Relaxed structures: In0.875Ga0.125As/Al0.625Ga0.375Sb on InP0.6875Sb0.3125(001)

Each layer is strained to the substrate's lattice, and an alloy is one quasirandom cell.

A superlattice of the two layers (Al17As24Ga10In21Sb24), relaxed in r2SCAN:
96
Lattice="8.6069 0 0 0 8.6069 0 0 0 36.5157" pbc="T T T"
In 0.003 0.005 0.709
In 4.301 0.005 0.716
In 0.002 4.299 0.716
Ga 4.3 4.299 0.71
As 2.251 4.292 2.145
As 6.354 4.299 2.128
As 2.15 0.014 2.231
As 6.457 0.007 2.216
In 2.17 2.173 3.742
In 6.437 2.173 3.708
In 2.169 6.437 3.693
In 6.436 6.436 3.688
As 8.586 2.161 5.239
As 8.603 6.444 5.19
As 4.305 6.456 5.221
As 4.324 2.151 5.27
In 8.581 4.325 6.745
In 4.327 4.326 6.754
In 4.326 8.584 6.762
In 8.579 8.583 6.753
As 2.158 -0.001 8.245
As 2.149 4.304 8.215
As 6.455 4.401 8.308
As 6.442 8.502 8.339
In 2.173 2.17 9.74
In 6.438 2.165 9.74
In 2.167 6.438 9.739
Ga 6.434 6.43 9.742
As 8.505 6.453 11.119
As 0.001 2.148 11.21
As 4.399 6.36 11.202
As 4.307 2.247 11.291
Ga 4.329 4.323 12.663
In 8.588 4.326 12.671
In 4.326 8.585 12.673
In 8.585 8.58 12.676
As 2.256 4.328 14.061
As 6.355 4.308 14.109
As 2.154 8.588 14.159
As 6.453 8.605 14.209
In 2.178 2.18 15.62
In 6.433 2.18 15.669
In 2.179 6.43 15.66
In 6.432 6.429 15.679
As 0.015 2.172 17.166
As 4.291 2.161 17.215
As 0.008 6.436 17.184
As 4.3 6.449 17.233
Al 0.007 0.004 18.461
Al 4.299 0.005 18.505
Al 0.008 4.301 18.488
Ga 4.299 4.301 18.544
Sb 2.142 0.002 20.046
Sb 6.468 0.004 20.032
Sb 6.464 4.301 20.048
Sb 2.146 4.303 20.061
Al 2.152 2.15 21.606
Al 6.457 2.15 21.596
Al 2.152 6.459 21.603
Al 6.457 6.459 21.591
Sb 4.309 2.149 23.156
Sb 8.603 2.158 23.154
Sb 8.603 6.449 23.151
Sb 4.309 6.458 23.154
Ga 4.31 0 24.696
Al 8.604 0 24.698
Ga 4.308 4.304 24.692
Ga 8.603 4.304 24.694
Sb 2.162 0 26.231
Sb 6.446 0 26.248
Sb 2.151 4.304 26.222
Sb 6.456 4.304 26.238
Al 2.153 2.154 27.776
Ga 6.449 2.155 27.779
Al 2.153 6.453 27.776
Ga 6.449 6.453 27.779
Sb 8.598 2.143 29.325
Sb 4.309 2.159 29.326
Sb 4.309 6.448 29.325
Sb 8.598 6.465 29.324
Al 4.312 0 30.874
Al 8.6 0 30.903
Ga 4.31 4.304 30.864
Al 8.599 4.304 30.863
Sb 2.173 0 32.444
Sb 2.16 4.304 32.4
Sb 6.446 4.305 32.413
Sb 6.435 -0.001 32.458
Al 2.179 2.172 33.981
Al 6.429 2.172 33.991
Al 2.179 6.436 33.984
Al 6.429 6.435 33.995
Sb 0.004 2.156 35.472
Sb 0.005 6.452 35.48
Sb 4.3 2.241 35.573
Sb 4.299 6.365 35.58
